Relaxed crystal structures

TlBaAsO4 (Pnma), relaxed in r2SCAN:
{"group": "Pnma", "cell": {"a": 7.948, "b": 5.877, "c": 10.401}, "sites": [["Ba", "4c", 0.997, 0.25, 0.7057], ["Tl", "4c", 0.6702, 0.25, 0.4233], ["As", "4c", 0.2204, 0.25, 0.4207], ["O", "4c", 0.0071, 0.25, 0.4254], ["O", "4c", 0.2958, 0.25, 0.5739], ["O", "8d", 0.2869, 0.0103, 0.3459]]}

TlBaNbO4 (P212121), relaxed in r2SCAN:
{"group": "P2_12_12_1", "cell": {"a": 7.915, "b": 6.302, "c": 10.706}, "sites": [["Ba", "4a", 1, 0.2268, 0.9645], ["Tl", "4a", 0.6832, 0.2957, 0.6664], ["Nb", "4a", 0.2163, 0.2665, 0.6669], ["O", "4a", 0.9904, 0.3332, 0.6899], ["O", "4a", 0.3034, 0.2289, 0.8263], ["O", "4a", 0.2484, 1.0204, 0.574], ["O", "4a", 0.2988, 0.4996, 0.5827]]}

Ba3Pb2Si3O11 (P-6), relaxed in r2SCAN:
{"group": "P-6", "cell": {"a": 10.312, "c": 10.822}, "sites": [["Ba", "2h", "1/3", "2/3", 0.3303], ["Ba", "1c", "1/3", "2/3", 0], ["Ba", "2i", "2/3", "1/3", 0.3255], ["Ba", "1e", "2/3", "1/3", 0], ["Ba", "3k", 0.7353, 0.0158, 0.5], ["Pb", "6l", 0.2639, 0.9993, 0.1835], ["Si", "6l", 0.3947, 0.3774, 0.1445], ["Si", "3k", 0.6193, 0.6358, 0.5], ["O", "6l", 0.3052, 0.4659, 0.1602], ["O", "6l", 0.5776, 0.4855, 0.1578], ["O", "6l", 0.345, 0.2439, 0.2459], ["O", "3j", 0.3715, 0.3047, 0], ["O", "3k", 0.6821, 0.5202, 0.5], ["O", "3k", 0.4373, 0.5485, 0.5], ["O", "6l", 0.6856, 0.7523, 0.3815]]}

TlBa2Cd2V3O12 (I41/acd), relaxed in r2SCAN:
{"group": "I4_1/acd", "origin": 2, "cell": {"a": 13.46, "c": 13.491}, "sites": [["Tl", "8b", 0, 0.25, 0.125], ["Ba", "16e", 0.117, 0, 0.25], ["Cd", "16c", 0, 0, 0], ["V", "8a", 0, 0.25, 0.375], ["V", "16e", 0.3675, 0, 0.25], ["O", "32g", 0.9459, 0.0416, 0.1598], ["O", "32g", 0.1592, 0.9615, 0.0461], ["O", "32g", 0.0477, 0.1587, 0.9511]]}

Ba2AgCd2V3O12 (I41/acd), relaxed in r2SCAN:
{"group": "I4_1/acd", "origin": 2, "cell": {"a": 13.44, "c": 13.078}, "sites": [["Ag", "8b", 0, 0.25, 0.125], ["Ba", "16e", 0.1188, 0, 0.25], ["Cd", "16c", 0, 0, 0], ["V", "8a", 0, 0.25, 0.375], ["V", "16e", 0.3703, 0, 0.25], ["O", "32g", 0.9487, 0.0471, 0.1593], ["O", "32g", 0.1604, 0.9587, 0.0487], ["O", "32g", 0.0475, 0.1592, 0.9546]]}

TlBa2Hg2V3O12 (I41/acd), relaxed in r2SCAN:
{"group": "I4_1/acd", "origin": 2, "cell": {"a": 13.531, "c": 13.674}, "sites": [["Tl", "8b", 0, 0.25, 0.125], ["Ba", "16e", 0.1149, 0, 0.25], ["Hg", "16c", 0, 0, 0], ["V", "8a", 0, 0.25, 0.375], ["V", "16e", 0.3655, 0, 0.25], ["O", "32g", 0.9433, 0.0445, 0.1631], ["O", "32g", 0.1604, 0.9633, 0.048], ["O", "32g", 0.0512, 0.1615, 0.9502]]}

TlBa2Sr2V3O12 (I41/acd), relaxed in r2SCAN:
{"group": "I4_1/acd", "origin": 2, "cell": {"a": 13.774, "c": 13.902}, "sites": [["Tl", "8b", 0, 0.25, 0.125], ["Ba", "16e", 0.1175, 0, 0.25], ["Sr", "16c", 0, 0, 0], ["V", "8a", 0, 0.25, 0.375], ["V", "16e", 0.3679, 0, 0.25], ["O", "32g", 0.9455, 0.0465, 0.166], ["O", "32g", 0.1659, 0.9604, 0.0508], ["O", "32g", 0.0555, 0.1664, 0.9492]]}

TlBa2Sr2V3O12 (R-3m), relaxed in r2SCAN:
{"group": "R-3m", "cell": {"a": 5.775, "c": 65.038}, "sites": [["Sr", "3a", 0, 0, 0], ["Sr", "3b", 0, 0, 0.5], ["Sr", "6c", 0, 0, 0.126], ["Tl", "6c", 0, 0, 0.3112], ["Ba", "6c", 0, 0, 0.0612], ["Ba", "6c", 0, 0, 0.4366], ["V", "6c", 0, 0, 0.3702], ["V", "6c", 0, 0, 0.2474], ["V", "6c", 0, 0, 0.1885], ["O", "6c", 0, 0, 0.3962], ["O", "6c", 0, 0, 0.2735], ["O", "6c", 0, 0, 0.1625], ["O", "18h", 0.172, 0.828, 0.0279], ["O", "18h", 0.8285, 0.1715, 0.0947], ["O", "18h", 0.5042, 0.4958, 0.1362]]}

TlBa2Sr2V3O12 (P21/m), relaxed in r2SCAN:
{"group": "P2_1/m", "cell": {"a": 10.037, "b": 7.682, "c": 10.488, "beta": 120.07}, "sites": [["Sr", "4f", 0.3426, 0.0029, 0.6821], ["Tl", "2e", 0.2352, 0.25, -0.0007], ["Ba", "2e", 0.0198, 0.25, 0.2772], ["Ba", "2e", 0.7305, 0.25, 0.7365], ["V", "2e", 0.4106, 0.25, 0.3771], ["V", "2e", 0.625, 0.25, 0.036], ["V", "2e", 0.9611, 0.25, 0.5821], ["O", "2e", 0.3696, 0.25, 0.5176], ["O", "2e", 0.5161, 0.25, 0.846], ["O", "2e", 0.1499, 0.25, 0.6253], ["O", "2e", 0.6057, 0.25, 0.4522], ["O", "2e", 0.5162, 0.25, 0.122], ["O", "2e", 0.8513, 0.25, 0.3931], ["O", "4f", 0.34, 0.0719, 0.2663], ["O", "4f", 0.743, 0.0735, 0.0994], ["O", "4f", 0.9086, 0.0723, 0.6436]]}
